Relaxed structures: Pbam Y4C5(100) on P63/mmc Ru(0001)

2 cells of Y4C5(100) on 14 of Ru(0001), with [001] along [5-4-10]; the film is strained by +3.6% and −2.5% in the plane and −0.1% along its normal. The learned potential PET-MAD placed the film on the substrate, for up to three pairs of terminations. DFT then relaxed up to 6 Å on each side of the interface, with the rest of the substrate held and the rest of the film rigid, and the same atoms of each slab alone.

The interface (40 C, 84 Ru and 32 Y atoms), relaxed in r2SCAN+rVV10:
156
Lattice="-1.3496 7.0126 0 -12.1462 -2.3375 0 0 0 38.4" pbc="T T F"
Ru -12.145 -0.78 6.618
Ru -9.446 -0.78 6.618
Ru -6.747 -0.78 6.618
Ru -10.796 1.557 6.618
Ru -8.097 1.557 6.618
Ru -5.397 1.557 6.618
Ru -2.698 1.557 6.618
Ru -12.145 3.895 6.618
Ru -9.446 3.895 6.618
Ru -6.747 3.895 6.618
Ru -4.048 3.895 6.618
Ru -1.349 3.895 6.618
Ru -5.397 6.232 6.618
Ru -2.698 6.232 6.618
Ru -10.796 -1.558 8.67
Ru -8.097 -1.558 8.67
Ru -12.146 0.78 8.67
Ru -9.447 0.78 8.67
Ru -6.748 0.78 8.67
Ru -4.049 0.78 8.67
Ru -1.349 0.78 8.67
Ru -10.796 3.117 8.67
Ru -8.097 3.117 8.67
Ru -5.398 3.117 8.67
Ru -2.699 3.117 8.67
Ru -6.748 5.455 8.67
Ru -4.049 5.455 8.67
Ru -1.349 5.455 8.67
Ru -12.147 -0.78 10.822
Ru -9.448 -0.78 10.822
Ru -6.749 -0.78 10.822
Ru -10.797 1.557 10.822
Ru -8.098 1.557 10.822
Ru -5.399 1.557 10.822
Ru -2.7 1.557 10.822
Ru -12.147 3.895 10.822
Ru -9.448 3.895 10.822
Ru -6.749 3.895 10.822
Ru -4.049 3.895 10.822
Ru -1.35 3.895 10.822
Ru -5.399 6.232 10.822
Ru -2.7 6.232 10.822
Ru -10.787 -1.544 12.945
Ru -12.14 0.781 12.935
Ru -1.355 0.771 12.947
Ru -2.714 3.127 12.943
Ru -1.367 5.458 12.933
Ru -8.086 -1.549 12.96
Ru -9.426 0.783 12.963
Ru -6.745 0.772 12.997
Ru -4.067 0.773 12.987
Ru -10.776 3.119 12.956
Ru -8.084 3.106 12.986
Ru -5.417 3.101 12.98
Ru -6.755 5.443 13.003
Ru -4.063 5.458 12.959
Ru -12.146 -0.775 15.021
Ru -2.685 1.55 15.036
Ru -12.16 3.884 14.992
Ru -1.34 3.886 15.006
Ru -9.427 -0.766 15.087
Ru -4.068 -0.772 15.111
Ru -10.798 1.529 15.054
Ru -8.104 1.567 15.143
Ru -9.42 3.909 15.068
Ru -6.75 3.888 15.143
Ru -4.08 3.885 15.062
Ru -2.713 6.227 15.081
Ru -6.73 -0.799 15.173
Ru -5.398 1.575 15.162
Ru -10.82 -1.625 17.036
Ru -10.806 3.134 17.019
Ru -2.684 3.157 17.032
Ru -1.32 0.816 17.141
Ru -4.067 5.408 17.109
Ru -1.323 5.424 17.112
Ru -8.188 -1.572 17.17
Ru -12.17 0.746 17.15
Ru -6.793 0.716 17.248
Ru -9.499 0.777 17.178
Ru -3.975 0.777 17.274
Ru -8.161 3.07 17.307
Ru -5.349 3.159 17.277
Ru -6.822 5.459 17.46
C -5.128 0.253 18.715
C -6.874 3.634 18.762
C -6.271 -0.253 19.209
Y -2.331 2.423 19.538
Y -2.881 6.014 19.498
Y -10.783 -0.941 19.607
Y -11.386 2.536 19.557
C -6.116 3.607 19.863
Y -7.713 1.458 20.233
Y -8.313 4.922 20.671
C -0.69 0.948 20.949
C -9.956 1.015 20.854
C -10.645 4.529 20.938
C -1.309 4.465 20.954
C -2.562 4.223 21.32
C -1.935 0.715 21.365
Y -4.879 3.781 22.045
Y -4.166 0.273 22.117
Y -9.932 -0.765 22.417
Y -10.662 2.683 22.397
C -6.621 -0.205 22.561
C -7.309 3.338 22.635
Y -1.628 2.583 22.976
Y -2.293 6.093 22.974
C -7.682 -0.437 23.296
C -8.418 3.137 23.285
C -4.052 2.101 23.743
C -4.711 5.634 23.747
C -11.666 -1.166 24.268
C -12.341 2.342 24.264
Y -6.391 1.661 24.365
Y -7.03 5.181 24.399
C -0.769 0.93 24.641
C -1.444 4.437 24.641
Y -3.102 0.478 25.341
Y -3.777 3.985 25.341
Y -9.171 -0.694 25.401
Y -9.846 2.813 25.401
C -6.84 -0.243 26.099
C -7.514 3.264 26.099
Y -12.396 0.497 26.297
Y -13.071 4.004 26.297
C -5.556 0.004 26.365
C -6.231 3.511 26.365
C -10.057 0.949 27.027
C -10.731 4.456 27.027
C -1.721 0.735 27.649
C -2.395 4.241 27.649
Y -7.701 1.407 27.713
Y -8.375 4.914 27.713
C -0.441 0.986 27.905
C -1.116 4.492 27.905
Y -4.183 0.269 28.615
Y -4.857 3.776 28.615
Y -10.216 -0.897 28.686
Y -10.89 2.609 28.686
C -6.459 -0.167 29.363
C -7.134 3.339 29.363
C -7.762 -0.424 29.476
Y -1.626 2.575 29.543
C -8.437 3.082 29.476
Y -2.301 6.081 29.543
C -4.023 2.118 30.305
C -4.698 5.625 30.305
C -11.91 -1.221 30.602
C -12.585 2.285 30.602
Y -6.364 1.668 30.913
Y -7.039 5.174 30.913
C -0.851 0.906 31.228
C -1.526 4.412 31.228
Y -3.174 0.462 31.826
Y -3.849 3.969 31.826

The strained slab of Pbam Y4C5(100) alone (40 C and 32 Y atoms), relaxed in r2SCAN+rVV10:
72
Lattice="-1.3496 7.0126 0 -12.1462 -2.3375 0 0 0 25.92" pbc="T T F"
Y -9.203 -0.698 6.489
Y -9.877 2.809 6.489
C -6.909 -0.257 7.046
C -7.584 3.249 7.046
Y -12.41 0.504 7.396
Y -13.085 4.01 7.396
C -5.833 -0.05 7.694
C -6.507 3.456 7.694
C -10.139 0.94 7.943
C -10.814 4.446 7.943
Y -7.7 1.409 8.748
Y -8.375 4.915 8.748
C -1.773 0.733 8.861
C -0.469 0.984 8.89
C -2.448 4.24 8.861
C -1.144 4.49 8.89
Y -4.168 0.271 9.635
Y -4.843 3.778 9.635
Y -10.262 -0.901 9.677
Y -10.936 2.605 9.677
C -6.619 -0.201 10.475
C -7.294 3.305 10.475
C -7.922 -0.452 10.58
Y -1.657 2.574 10.587
C -8.597 3.055 10.58
Y -2.331 6.081 10.587
C -4.017 2.119 11.312
C -4.692 5.625 11.312
C -11.678 -1.176 11.875
C -12.353 2.331 11.875
Y -6.292 1.68 12.014
Y -6.967 5.186 12.014
C -0.782 0.926 12.232
C -1.456 4.432 12.232
Y -3.115 0.474 12.932
Y -3.79 3.98 12.932
Y -9.184 -0.698 12.992
Y -9.859 2.808 12.992
C -6.853 -0.247 13.69
C -7.527 3.259 13.69
Y -12.409 0.493 13.888
Y -13.084 3.999 13.888
C -5.569 0 13.956
C -6.244 3.506 13.956
C -10.07 0.945 14.618
C -10.744 4.451 14.618
C -1.734 0.73 15.24
C -2.408 4.237 15.24
Y -7.714 1.403 15.304
Y -8.388 4.909 15.304
C -0.454 0.981 15.496
C -1.129 4.488 15.496
Y -4.196 0.265 16.206
Y -4.87 3.771 16.206
Y -10.229 -0.902 16.277
Y -10.903 2.604 16.277
C -6.472 -0.172 16.954
C -7.147 3.334 16.954
C -7.775 -0.429 17.067
Y -1.639 2.57 17.134
C -8.45 3.077 17.067
Y -2.314 6.077 17.134
C -4.036 2.114 17.896
C -4.711 5.62 17.896
C -11.923 -1.226 18.193
C -12.598 2.281 18.193
Y -6.377 1.663 18.504
Y -7.052 5.169 18.504
C -0.864 0.901 18.819
C -1.539 4.407 18.819
Y -3.187 0.458 19.417
Y -3.861 3.964 19.417
